Relaxed structures from a DFT study of an adlayer of SiH on Pt(111)

They can include metastable forms and reference structures, such as a clean host or a free molecule. Learned potentials proposed many of the starting structures, and made any amorphous part.

A slab (H13Pt76Si13), relaxed in rev-vdW-DF2 with the first 38 atoms held:
102
Lattice="12.1874 0 0 -6.0937 10.5546 0 0 0 25" pbc="T T F"
Pt 0 0 6
Pt 4.811 0.555 6
Pt 9.622 1.111 6
Pt 2.245 1.667 6
Pt 7.056 2.222 6
Pt -0.321 2.777 6
Pt 4.49 3.333 6
Pt 9.301 3.889 6
Pt 1.924 4.444 6
Pt 6.735 5 6
Pt -0.641 5.555 6
Pt 4.169 6.111 6
Pt -3.207 6.666 6
Pt 1.604 7.222 6
Pt 6.414 7.777 6
Pt -0.962 8.333 6
Pt 3.849 8.888 6
Pt -3.528 9.444 6
Pt 1.283 9.999 6
Pt 3.207 0.37 8.283
Pt 8.018 0.926 8.283
Pt 0.641 1.481 8.283
Pt 5.452 2.037 8.283
Pt 10.263 2.592 8.283
Pt 2.886 3.148 8.283
Pt 7.697 3.703 8.283
Pt 0.321 4.259 8.283
Pt 5.132 4.814 8.283
Pt -2.245 5.37 8.283
Pt 2.566 5.925 8.283
Pt 7.377 6.481 8.283
Pt 0 7.036 8.283
Pt 4.811 7.592 8.283
Pt -2.566 8.147 8.283
Pt 2.245 8.703 8.283
Pt -5.132 9.258 8.283
Pt -0.321 9.814 8.283
Pt 4.49 10.369 8.283
Pt -1.295 4.02 10.529
Pt 8.275 5.121 10.523
Pt -4.15 7.967 10.514
Pt 5.495 9.101 10.525
Pt 1.677 0.196 10.574
Pt 6.455 0.756 10.616
Pt 11.251 1.299 10.62
Pt 1.358 2.939 10.55
Pt 3.51 4.665 10.562
Pt 0.946 5.684 10.576
Pt 5.752 6.27 10.616
Pt -1.562 6.828 10.603
Pt 3.168 7.456 10.551
Pt 0.63 8.555 10.577
Pt -1.897 9.571 10.584
Pt 2.88 10.235 10.588
Pt 3.89 1.831 10.663
Pt 8.656 2.39 10.66
Pt 6.1 3.498 10.66
Pt -3.341 6.564 12.669
Pt 1.076 7.182 12.809
Pt 6.484 7.835 12.829
Pt 4.068 9.199 12.838
Pt 5.022 0.163 12.882
Pt 0.059 2.657 12.875
Pt 4.516 3.688 12.855
Pt -0.968 5.18 12.897
Pt 4.046 6.522 12.903
Pt -5.705 10.55 12.923
Pt 8.765 3.992 12.987
Pt -3.228 9.183 13.011
Pt 9.761 1.395 13.143
Pt 1.44 9.812 13.107
Pt 2.7 1.566 13.188
Pt 6.805 2.2 13.253
Pt 1.976 4.679 13.26
Pt 6.222 5.47 14.226
Si 2.717 7.98 14.237
Si -1.64 3.38 14.311
Pt -1.312 7.485 14.261
Si 4.721 1.925 14.382
Si 4.869 10.526 14.538
Si 8.099 0.876 14.642
Si 1.509 2.909 14.642
Si 3.973 5.04 14.716
Si 0.38 5.918 14.701
Si -0.297 9.456 14.67
Si -4.235 10.516 14.694
Si 7.509 3.78 14.92
Si 6.884 7.457 15.161
Si -3.14 8.257 15.42
H 2.675 7.949 15.738
H -1.579 3.401 15.81
H 4.717 1.968 15.882
H -0.159 10.06 16.046
H 4.836 10.434 16.032
H 1.52 0.349 16.108
H 8.16 0.767 16.132
H 1.367 2.911 16.134
H 0.702 5.592 16.131
H 5.933 8.116 16.137
H 3.555 4.972 16.157
H 8.008 3.328 16.264
H -2.843 9.035 16.681

A slab (H15Pt76Si15), relaxed in rev-vdW-DF2 with the first 38 atoms held:
106
Lattice="12.1874 0 0 -6.0937 10.5546 0 0 0 25" pbc="T T F"
Pt 0 0 6
Pt 4.811 0.555 6
Pt 9.622 1.111 6
Pt 2.245 1.667 6
Pt 7.056 2.222 6
Pt -0.321 2.777 6
Pt 4.49 3.333 6
Pt 9.301 3.889 6
Pt 1.924 4.444 6
Pt 6.735 5 6
Pt -0.641 5.555 6
Pt 4.169 6.111 6
Pt -3.207 6.666 6
Pt 1.604 7.222 6
Pt 6.414 7.777 6
Pt -0.962 8.333 6
Pt 3.849 8.888 6
Pt -3.528 9.444 6
Pt 1.283 9.999 6
Pt 3.207 0.37 8.283
Pt 8.018 0.926 8.283
Pt 0.641 1.481 8.283
Pt 5.452 2.037 8.283
Pt 10.263 2.592 8.283
Pt 2.886 3.148 8.283
Pt 7.697 3.703 8.283
Pt 0.321 4.259 8.283
Pt 5.132 4.814 8.283
Pt -2.245 5.37 8.283
Pt 2.566 5.925 8.283
Pt 7.377 6.481 8.283
Pt 0 7.036 8.283
Pt 4.811 7.592 8.283
Pt -2.566 8.147 8.283
Pt 2.245 8.703 8.283
Pt -5.132 9.258 8.283
Pt -0.321 9.814 8.283
Pt 4.49 10.369 8.283
Pt 11.188 1.215 10.536
Pt 3.899 1.908 10.477
Pt 1.294 3.037 10.489
Pt 6.098 3.52 10.546
Pt -1.316 4.015 10.529
Pt 5.728 6.298 10.461
Pt -4.124 8.008 10.498
Pt 5.391 9.091 10.523
Pt 1.703 0.212 10.565
Pt 6.489 0.695 10.611
Pt 1.006 5.778 10.608
Pt -1.573 6.842 10.629
Pt 3.164 7.385 10.579
Pt 8.659 2.346 10.662
Pt 3.522 4.667 10.706
Pt 8.353 5.184 10.656
Pt 0.628 8.517 10.77
Pt -1.891 9.595 10.823
Pt 2.851 10.126 10.764
Pt 6.348 7.781 12.634
Pt 4.867 0.987 12.725
Pt 2.466 2.114 12.683
Pt -0.185 2.475 12.714
Pt 6.416 5.125 12.762
Pt -0.443 5.174 12.776
Pt -5.77 10.374 12.84
Pt -3.093 7.333 12.903
Pt 6.946 2.535 12.984
Pt 3.7 8.363 13.013
Pt 9.467 3.711 13.061
Pt 9.827 0.67 13.196
Pt 1.394 7.052 13.18
Pt 3.721 4.568 13.424
Pt -0.861 9.042 13.476
Si 8.326 5.484 14.03
Si 4.856 6.592 14.027
Si -1.155 6.851 14.131
Pt -3.468 10.528 14.322
Pt 7.201 0.308 14.424
Si -4.538 8.505 14.394
Si 8.624 2.169 14.623
Pt 1.325 3.693 14.648
Si 5.671 3.73 14.604
Si -0.527 1.214 14.668
Si -0.994 3.88 14.82
Si 2.273 5.741 14.876
Si 0.984 8.541 14.907
Si 3.199 9.659 14.863
Pt 4.081 2.135 15.091
H 8.215 5.494 15.529
H 5.15 6.68 15.5
H -1.261 2.347 15.62
H -1.171 6.595 15.607
Si -1.796 9.552 15.624
H 7.257 7.982 15.749
H 6.306 4.258 15.861
H -1.58 4.514 16.05
Si 1.269 0.662 16.122
H 8.766 2.567 16.062
Si 5.655 0.798 16.179
H 2.742 6.347 16.17
H 3.873 9.691 16.206
H 0.72 8.05 16.301
Si 2.317 2.738 16.527
H -2.193 8.421 16.537
H -5.13 10.182 17.173
H 6.287 1.099 17.51
H 2.385 3.34 17.901

A slab (H15Pt76Si15), relaxed in rev-vdW-DF2 with the first 38 atoms held:
106
Lattice="12.1874 0 0 -6.0937 10.5546 0 0 0 25" pbc="T T F"
Pt 0 0 6
Pt 4.811 0.555 6
Pt 9.622 1.111 6
Pt 2.245 1.667 6
Pt 7.056 2.222 6
Pt -0.321 2.777 6
Pt 4.49 3.333 6
Pt 9.301 3.889 6
Pt 1.924 4.444 6
Pt 6.735 5 6
Pt -0.641 5.555 6
Pt 4.169 6.111 6
Pt -3.207 6.666 6
Pt 1.604 7.222 6
Pt 6.414 7.777 6
Pt -0.962 8.333 6
Pt 3.849 8.888 6
Pt -3.528 9.444 6
Pt 1.283 9.999 6
Pt 3.207 0.37 8.283
Pt 8.018 0.926 8.283
Pt 0.641 1.481 8.283
Pt 5.452 2.037 8.283
Pt 10.263 2.592 8.283
Pt 2.886 3.148 8.283
Pt 7.697 3.703 8.283
Pt 0.321 4.259 8.283
Pt 5.132 4.814 8.283
Pt -2.245 5.37 8.283
Pt 2.566 5.925 8.283
Pt 7.377 6.481 8.283
Pt 0 7.036 8.283
Pt 4.811 7.592 8.283
Pt -2.566 8.147 8.283
Pt 2.245 8.703 8.283
Pt -5.132 9.258 8.283
Pt -0.321 9.814 8.283
Pt 4.49 10.369 8.283
Pt 3.798 1.828 10.538
Pt 6.113 3.519 10.512
Pt -1.282 4.073 10.527
Pt 8.361 5.204 10.538
Pt 1.586 0.179 10.641
Pt 6.442 0.704 10.6
Pt 11.205 1.272 10.628
Pt 8.664 2.381 10.606
Pt 1.238 2.907 10.575
Pt 3.512 4.676 10.554
Pt 0.926 5.762 10.558
Pt 5.857 6.351 10.579
Pt 3.327 7.429 10.591
Pt 0.762 8.522 10.567
Pt 5.471 9.085 10.63
Pt -1.912 9.577 10.569
Pt 2.92 10.142 10.604
Pt -1.595 6.841 10.651
Pt -4.132 8.037 10.671
Si 6.31 4.597 12.587
Pt 4.67 0.502 12.734
Pt 1.707 4.443 12.735
Pt 4.265 3.359 12.821
Pt -2.381 5.066 12.767
Pt 1.912 7.204 12.803
Pt -0.531 8.241 12.784
Pt 9.418 0.941 12.889
Pt 6.886 2.329 12.971
Pt -0.679 2.92 12.979
Pt 4.559 6.169 13.02
Pt 7.553 6.522 12.961
Pt 6.693 9.488 12.969
Pt 1.813 1.541 13.122
Pt -2.958 8.765 13.461
Pt 4.03 8.822 13.495
Si 8.974 3.133 13.747
Si 11.621 0.744 13.849
Pt -0.285 6.04 14.306
Si 5.999 7.635 14.265
Pt 0.683 10.21 14.279
Si -2.617 6.681 14.505
Si 2.168 3.331 14.708
Si -4.043 10.428 14.778
Si 2.927 10.362 14.929
Pt 2.729 5.718 14.99
Si -1.562 9.903 15.045
Pt 3.879 1.75 15.145
Si -0.52 3.892 15.073
Si 6.215 1.822 15.164
H 8.972 3.254 15.249
H 11.617 0.737 15.353
H 6.225 7.571 15.741
Si 3.379 7.887 15.662
H 0.893 3.258 15.753
H -3.091 6.551 15.926
H -4.706 10.246 16.108
H 9.499 0.438 16.2
H 5.429 4.461 16.232
Si 0.886 6.627 16.194
Si 1.228 8.937 16.21
H 7.009 2.3 16.347
H -1.302 3.418 16.266
Si 3.988 4.042 16.286
H -1.486 9.182 16.367
H 4.348 8.069 16.794
H 1.165 9.653 17.528
H 0.651 6.122 17.59
H 3.583 3.904 17.721

A slab (H15Pt76Si15), relaxed in rev-vdW-DF2 with the first 38 atoms held:
106
Lattice="12.1874 0 0 -6.0937 10.5546 0 0 0 25" pbc="T T F"
Pt 0 0 6
Pt 4.811 0.555 6
Pt 9.622 1.111 6
Pt 2.245 1.667 6
Pt 7.056 2.222 6
Pt -0.321 2.777 6
Pt 4.49 3.333 6
Pt 9.301 3.889 6
Pt 1.924 4.444 6
Pt 6.735 5 6
Pt -0.641 5.555 6
Pt 4.169 6.111 6
Pt -3.207 6.666 6
Pt 1.604 7.222 6
Pt 6.414 7.777 6
Pt -0.962 8.333 6
Pt 3.849 8.888 6
Pt -3.528 9.444 6
Pt 1.283 9.999 6
Pt 3.207 0.37 8.283
Pt 8.018 0.926 8.283
Pt 0.641 1.481 8.283
Pt 5.452 2.037 8.283
Pt 10.263 2.592 8.283
Pt 2.886 3.148 8.283
Pt 7.697 3.703 8.283
Pt 0.321 4.259 8.283
Pt 5.132 4.814 8.283
Pt -2.245 5.37 8.283
Pt 2.566 5.925 8.283
Pt 7.377 6.481 8.283
Pt 0 7.036 8.283
Pt 4.811 7.592 8.283
Pt -2.566 8.147 8.283
Pt 2.245 8.703 8.283
Pt -5.132 9.258 8.283
Pt -0.321 9.814 8.283
Pt 4.49 10.369 8.283
Pt 11.172 1.26 10.505
Pt 3.908 1.882 10.541
Pt 1.303 3.02 10.479
Pt 5.74 6.295 10.486
Pt -4.128 7.96 10.547
Pt 5.42 9.068 10.483
Pt 1.686 0.191 10.572
Pt 6.083 3.514 10.564
Pt -1.303 4.09 10.567
Pt 0.984 5.734 10.636
Pt 3.161 7.351 10.578
Pt 0.653 8.508 10.644
Pt -1.916 9.541 10.561
Pt 2.801 10.168 10.627
Pt 6.403 0.718 10.704
Pt 8.616 2.374 10.678
Pt 3.533 4.637 10.694
Pt 8.329 5.168 10.676
Pt -1.575 6.833 10.694
Pt 2.386 2.027 12.685
Pt -0.237 2.634 12.674
Pt 6.374 7.811 12.728
Pt -6.004 10.462 12.736
Pt 4.547 0.314 12.759
Pt 6.195 5.11 12.841
Pt 3.872 8.761 12.814
Pt 9.622 0.955 13.016
Pt 9.442 3.824 12.998
Pt -0.316 5.388 13.012
Pt -3.165 7.151 13.006
Pt 6.205 2.446 13.055
Pt -0.466 8.408 13.117
Pt 1.987 6.836 13.157
Pt 3.497 4.457 13.404
Si 4.538 6.687 13.806
Si 8.105 5.348 14.096
Pt 7.068 0.186 14.217
Si 8.163 2.335 14.306
Pt -3.792 10.458 14.277
Si -1.414 6.792 14.471
Si -0.713 1.313 14.598
Si -4.507 8.32 14.562
Si 1.233 8.38 14.729
Si 3.157 9.896 14.711
Pt 1.163 3.563 14.769
Si -1.167 3.9 14.827
Si 5.326 3.871 14.769
Si -1.708 9.573 14.946
Pt 4 2.009 15.074
Si 2.227 5.517 15.094
H 4.649 6.808 15.304
H 10.626 2.34 15.541
H 7.997 5.341 15.594
H 8.256 2.682 15.77
H -1.321 6.58 15.944
H 7.353 7.734 15.907
H -2.041 8.468 15.944
Si 5.617 0.662 16.045
H 5.822 4.513 16.03
Si 0.945 0.504 16.096
H -1.756 4.463 16.091
H 0.893 7.942 16.129
H 3.803 9.926 16.066
H 2.711 6.104 16.387
Si 2.208 2.441 16.539
H -5.625 10.023 17.082
H 6.246 0.734 17.407
H 2.38 2.971 17.934

A slab (H15Pt76Si15), relaxed in rev-vdW-DF2 with the first 38 atoms held:
106
Lattice="12.1874 0 0 -6.0937 10.5546 0 0 0 25" pbc="T T F"
Pt 0 0 6
Pt 4.811 0.555 6
Pt 9.622 1.111 6
Pt 2.245 1.667 6
Pt 7.056 2.222 6
Pt -0.321 2.777 6
Pt 4.49 3.333 6
Pt 9.301 3.889 6
Pt 1.924 4.444 6
Pt 6.735 5 6
Pt -0.641 5.555 6
Pt 4.169 6.111 6
Pt -3.207 6.666 6
Pt 1.604 7.222 6
Pt 6.414 7.777 6
Pt -0.962 8.333 6
Pt 3.849 8.888 6
Pt -3.528 9.444 6
Pt 1.283 9.999 6
Pt 3.207 0.37 8.283
Pt 8.018 0.926 8.283
Pt 0.641 1.481 8.283
Pt 5.452 2.037 8.283
Pt 10.263 2.592 8.283
Pt 2.886 3.148 8.283
Pt 7.697 3.703 8.283
Pt 0.321 4.259 8.283
Pt 5.132 4.814 8.283
Pt -2.245 5.37 8.283
Pt 2.566 5.925 8.283
Pt 7.377 6.481 8.283
Pt 0 7.036 8.283
Pt 4.811 7.592 8.283
Pt -2.566 8.147 8.283
Pt 2.245 8.703 8.283
Pt -5.132 9.258 8.283
Pt -0.321 9.814 8.283
Pt 4.49 10.369 8.283
Pt 11.234 1.327 10.494
Pt -1.644 6.785 10.549
Pt 0.695 8.475 10.516
Pt 1.595 0.13 10.551
Pt 6.378 0.748 10.579
Pt 3.82 1.817 10.581
Pt 8.684 2.429 10.565
Pt 1.287 2.982 10.611
Pt 6.061 3.534 10.587
Pt -1.31 4.096 10.602
Pt 3.508 4.641 10.591
Pt 1.004 5.739 10.592
Pt 5.75 6.331 10.588
Pt 3.201 7.388 10.633
Pt -4.171 7.95 10.602
Pt 5.393 9.118 10.561
Pt -1.929 9.637 10.588
Pt 2.89 10.206 10.622
Pt 8.309 5.158 10.681
Pt -0.878 8.269 12.654
Pt 1.153 9.972 12.73
Pt 10.598 0.294 12.843
Pt 1.994 1.419 12.821
Pt 7.268 2.3 12.773
Pt -0.394 2.757 12.785
Pt 4.231 3.274 12.833
Pt 6.3 8.065 12.818
Pt -0.295 5.532 12.912
Pt 6.328 5.062 12.968
Pt 2.891 5.895 12.969
Pt -3.239 6.495 13.032
Pt -3.153 9.518 13.079
Pt 3.521 8.503 13.223
Si -5.557 10.324 13.686
Pt 9.648 3.806 14.028
Si 4.862 6.624 13.995
Pt 5.252 0.948 14.087
Pt 1.754 3.758 14.168
Si -1.371 6.889 14.497
Pt 1.083 7.544 14.541
Si -4.272 8.036 14.459
Si 5.971 3.325 14.636
Pt 8.466 0.673 14.703
Si 10.589 1.711 14.693
Si 3.249 2.054 14.742
Si 7.863 5.182 14.704
Si -0.375 4.277 14.912
Si -1.986 9.73 15.155
H -5.575 10.351 15.2
Si 2.285 5.704 15.277
Si 2.755 9.01 15.348
H 4.947 6.571 15.498
Si 8.164 2.846 15.635
H 5.146 3.722 15.846
H -0.768 1.684 15.942
H -1.801 6.613 15.91
H -4.372 8.101 15.948
Si 6.534 0.359 16.002
H 7.596 5.785 16.053
H 3.101 1.927 16.232
Si -0.132 8.645 16.234
H -2.887 10.145 16.296
H -0.505 4.574 16.379
H 3.063 5.743 16.561
H 3.434 8.668 16.645
H 8.473 3.082 17.088
H 6.243 1.239 17.189
H -0.362 8.025 17.582

A slab (H15Pt76Si15), relaxed in rev-vdW-DF2 with the first 38 atoms held:
106
Lattice="12.1874 0 0 -6.0937 10.5546 0 0 0 25" pbc="T T F"
Pt 0 0 6
Pt 4.811 0.555 6
Pt 9.622 1.111 6
Pt 2.245 1.667 6
Pt 7.056 2.222 6
Pt -0.321 2.777 6
Pt 4.49 3.333 6
Pt 9.301 3.889 6
Pt 1.924 4.444 6
Pt 6.735 5 6
Pt -0.641 5.555 6
Pt 4.169 6.111 6
Pt -3.207 6.666 6
Pt 1.604 7.222 6
Pt 6.414 7.777 6
Pt -0.962 8.333 6
Pt 3.849 8.888 6
Pt -3.528 9.444 6
Pt 1.283 9.999 6
Pt 3.207 0.37 8.283
Pt 8.018 0.926 8.283
Pt 0.641 1.481 8.283
Pt 5.452 2.037 8.283
Pt 10.263 2.592 8.283
Pt 2.886 3.148 8.283
Pt 7.697 3.703 8.283
Pt 0.321 4.259 8.283
Pt 5.132 4.814 8.283
Pt -2.245 5.37 8.283
Pt 2.566 5.925 8.283
Pt 7.377 6.481 8.283
Pt 0 7.036 8.283
Pt 4.811 7.592 8.283
Pt -2.566 8.147 8.283
Pt 2.245 8.703 8.283
Pt -5.132 9.258 8.283
Pt -0.321 9.814 8.283
Pt 4.49 10.369 8.283
Pt 3.824 1.744 10.497
Pt 1.009 5.757 10.534
Pt -1.552 6.922 10.495
Pt -4.149 8.007 10.541
Pt 2.826 10.278 10.453
Pt 6.387 0.728 10.625
Pt 11.205 1.287 10.608
Pt 8.62 2.45 10.554
Pt 1.265 2.87 10.556
Pt -1.312 4.088 10.56
Pt 3.563 4.59 10.623
Pt 8.324 5.169 10.585
Pt 5.769 6.282 10.632
Pt 3.197 7.33 10.62
Pt 5.428 9.05 10.593
Pt -1.891 9.637 10.598
Pt 6.095 3.509 10.662
Pt 1.61 0.174 10.848
Pt 0.672 8.558 10.754
Pt 4.275 2.937 12.739
Pt 1.825 4.32 12.72
Pt -0.546 5.681 12.679
Pt -3.099 6.729 12.686
Pt 3.18 9.038 12.668
Pt 9.215 1.22 12.927
Pt -0.514 2.837 12.864
Pt 7.888 3.606 12.929
Pt 6.6 7.774 12.868
Pt 5.551 10.344 13.083
Pt -2.375 9.404 13.247
Pt 6.247 0.928 13.343
Pt 5.666 5.221 13.255
Pt 3.194 6.498 13.421
Pt 1.692 1.235 13.537
Pt 0.676 8.103 13.527
Si -4.545 9.463 14.133
Si 3.925 1.087 14.236
Si -1.474 7.309 14.247
Si 4.743 8.237 14.193
Si 1.935 10.165 14.247
Si 6.098 3.078 14.311
Si 7.606 5.957 14.364
Pt -2.459 4.748 14.551
Si 11.259 1.464 14.727
Si -0.559 9.712 14.735
Si 9.138 2.542 14.916
Pt 2.901 3.245 15.066
Pt 0.284 4.718 15.074
Si 4.181 5.167 15.101
Si 1.57 6.652 15.116
H -4.627 9.194 15.605
H 4.158 0.875 15.719
H -1.644 7.447 15.728
H 4.807 8.352 15.688
H 2.256 10.137 15.714
H 6.119 3.091 15.807
H 7.363 6.381 15.786
Si 1.093 1.558 15.974
H 8.265 2.094 16.048
H -0.566 9.696 16.224
H 4.703 5.819 16.354
H 2.01 7.191 16.454
Si -1.464 4.771 16.666
H 1.57 0.421 16.825
Si 1.419 3.691 16.814
H -1.624 5.989 17.523
H -1.614 3.588 17.579
H 1.606 4.135 18.231

A slab (H15Pt76Si15), relaxed in rev-vdW-DF2 with the first 38 atoms held:
106
Lattice="12.1874 0 0 -6.0937 10.5546 0 0 0 25" pbc="T T F"
Pt 0 0 6
Pt 4.811 0.555 6
Pt 9.622 1.111 6
Pt 2.245 1.667 6
Pt 7.056 2.222 6
Pt -0.321 2.777 6
Pt 4.49 3.333 6
Pt 9.301 3.889 6
Pt 1.924 4.444 6
Pt 6.735 5 6
Pt -0.641 5.555 6
Pt 4.169 6.111 6
Pt -3.207 6.666 6
Pt 1.604 7.222 6
Pt 6.414 7.777 6
Pt -0.962 8.333 6
Pt 3.849 8.888 6
Pt -3.528 9.444 6
Pt 1.283 9.999 6
Pt 3.207 0.37 8.283
Pt 8.018 0.926 8.283
Pt 0.641 1.481 8.283
Pt 5.452 2.037 8.283
Pt 10.263 2.592 8.283
Pt 2.886 3.148 8.283
Pt 7.697 3.703 8.283
Pt 0.321 4.259 8.283
Pt 5.132 4.814 8.283
Pt -2.245 5.37 8.283
Pt 2.566 5.925 8.283
Pt 7.377 6.481 8.283
Pt 0 7.036 8.283
Pt 4.811 7.592 8.283
Pt -2.566 8.147 8.283
Pt 2.245 8.703 8.283
Pt -5.132 9.258 8.283
Pt -0.321 9.814 8.283
Pt 4.49 10.369 8.283
Pt 6.475 0.724 10.525
Pt 11.334 1.279 10.532
Pt 8.679 2.45 10.536
Pt 6.065 3.459 10.505
Pt 5.728 6.275 10.546
Pt -1.625 6.843 10.53
Pt -4.209 7.994 10.545
Pt 0.684 8.526 10.521
Pt 3.838 1.84 10.556
Pt 1.31 3.037 10.596
Pt -1.307 4.08 10.609
Pt 0.984 5.781 10.648
Pt 3.205 7.365 10.59
Pt -1.944 9.604 10.599
Pt 2.969 10.179 10.607
Pt 3.523 4.643 10.744
Pt 8.328 5.217 10.656
Pt 5.469 9.069 10.694
Pt 1.632 0.178 10.789
Pt 4.945 0.545 12.741
Pt 9.855 1.532 12.782
Pt 3.059 2.934 12.838
Pt 6.085 4.752 12.756
Pt -0.343 7.577 12.806
Pt 0.414 1.973 12.904
Pt 7.233 2.233 12.88
Pt -0.066 4.717 12.933
Pt -3.128 7.3 12.913
Pt 1.406 9.907 12.908
Pt 6.217 7.451 12.961
Pt 3.646 8.318 13.058
Pt 9.128 4.354 13.214
Pt 2.394 5.771 13.27
Pt 2.467 0.158 13.523
Pt 5.782 10.076 13.478
Si -1.784 9.126 13.845
Si 1.547 7.799 14.122
Si -1.262 3.12 14.197
Si 7.56 5.846 14.207
Si -1.534 6.019 14.175
Si 3.425 10.346 14.221
Si -4.517 8.719 14.271
Si 6.447 0.672 14.569
Pt 5.056 2.616 14.631
Si 7.858 3.205 14.94
Pt 4.59 5.354 14.935
Si 4.843 7.605 14.919
Pt 1.421 3.386 14.96
Si 0.46 1.019 15.281
H -1.496 9.032 15.319
H 7.763 6.186 15.649
H 1.481 8.019 15.605
H -1.442 3.065 15.68
Si 2.407 5.338 15.654
H -1.535 6.09 15.672
H -4.515 8.471 15.748
H 3.261 10.433 15.709
H 6.692 0.13 15.949
Si 2.599 0.432 15.936
H 8.584 2.285 15.889
Si 3.296 2.615 16.182
Si 6.071 4.086 16.176
H 5.087 8.383 16.175
H 11.504 1.075 16.26
H 1.807 6.119 16.784
H -3.048 9.855 16.819
H 3.545 3.098 17.584
H 6.166 4.005 17.672

A slab (H15Pt76Si15), relaxed in rev-vdW-DF2 with the first 38 atoms held:
106
Lattice="12.1874 0 0 -6.0937 10.5546 0 0 0 25" pbc="T T F"
Pt 0 0 6
Pt 4.811 0.555 6
Pt 9.622 1.111 6
Pt 2.245 1.667 6
Pt 7.056 2.222 6
Pt -0.321 2.777 6
Pt 4.49 3.333 6
Pt 9.301 3.889 6
Pt 1.924 4.444 6
Pt 6.735 5 6
Pt -0.641 5.555 6
Pt 4.169 6.111 6
Pt -3.207 6.666 6
Pt 1.604 7.222 6
Pt 6.414 7.777 6
Pt -0.962 8.333 6
Pt 3.849 8.888 6
Pt -3.528 9.444 6
Pt 1.283 9.999 6
Pt 3.207 0.37 8.283
Pt 8.018 0.926 8.283
Pt 0.641 1.481 8.283
Pt 5.452 2.037 8.283
Pt 10.263 2.592 8.283
Pt 2.886 3.148 8.283
Pt 7.697 3.703 8.283
Pt 0.321 4.259 8.283
Pt 5.132 4.814 8.283
Pt -2.245 5.37 8.283
Pt 2.566 5.925 8.283
Pt 7.377 6.481 8.283
Pt 0 7.036 8.283
Pt 4.811 7.592 8.283
Pt -2.566 8.147 8.283
Pt 2.245 8.703 8.283
Pt -5.132 9.258 8.283
Pt -0.321 9.814 8.283
Pt 4.49 10.369 8.283
Pt 3.907 1.823 10.498
Pt 1.293 2.968 10.541
Pt 5.728 6.291 10.535
Pt -4.149 8.011 10.54
Pt 5.439 9.113 10.546
Pt 6.452 0.725 10.553
Pt 11.247 1.301 10.576
Pt 8.67 2.424 10.551
Pt 6.035 3.564 10.55
Pt -1.309 4.06 10.609
Pt 8.319 5.154 10.576
Pt 0.967 5.705 10.585
Pt -1.603 6.875 10.582
Pt 3.209 7.347 10.595
Pt 0.706 8.501 10.572
Pt -1.908 9.604 10.623
Pt 2.93 10.157 10.605
Pt 3.501 4.606 10.701
Pt 1.647 0.176 10.867
Pt 2.72 2.354 12.715
Pt 6.987 2.404 12.734
Pt 6.383 7.871 12.709
Pt -3.394 6.578 12.786
Pt 4.861 0.505 12.87
Pt 9.585 1.337 12.948
Pt -0.202 2.709 12.86
Pt 6.455 5.07 12.911
Pt -0.712 5.551 12.878
Pt 1.728 6.46 13.038
Pt -0.456 8.32 12.967
Pt 1.493 10.209 12.982
Pt 3.707 8.327 13.1
Pt 5.852 10.492 13.072
Pt 9.289 3.984 13.42
Pt 3.811 4.801 13.405
Pt -3.744 10.445 13.665
Si 5.053 6.628 14.169
Si -4.163 8.239 14.326
Si 1.543 8.338 14.32
Si -1.81 7.036 14.418
Si 3.952 10.16 14.418
Pt 4.798 2.679 14.645
Si -1.819 9.488 14.557
Si 6.485 0.985 14.697
Si -0.816 4.144 14.731
Pt 1.506 3.603 14.784
Si 0.2 1.417 14.899
Si 7.65 4.835 14.894
Si 8.593 2.332 14.958
Si 2.451 5.636 15.117
H 5.306 6.78 15.643
H -4.545 7.979 15.753
H 1.423 8.415 15.813
H 6.564 0.155 15.95
Si 2.098 0.558 15.939
H 11.274 1.56 15.904
H 8.088 5.842 15.915
H -1.686 6.647 15.861
H 3.777 10.194 15.906
H -1.477 9.728 15.999
Si 6.543 3.145 16.074
H -1.336 4.262 16.132
H 9.465 2.101 16.163
Si 3.118 2.624 16.242
H 2.905 6.4 16.326
H -4.153 10.035 16.981
H 6.623 2.968 17.566
H 3.351 3.135 17.635
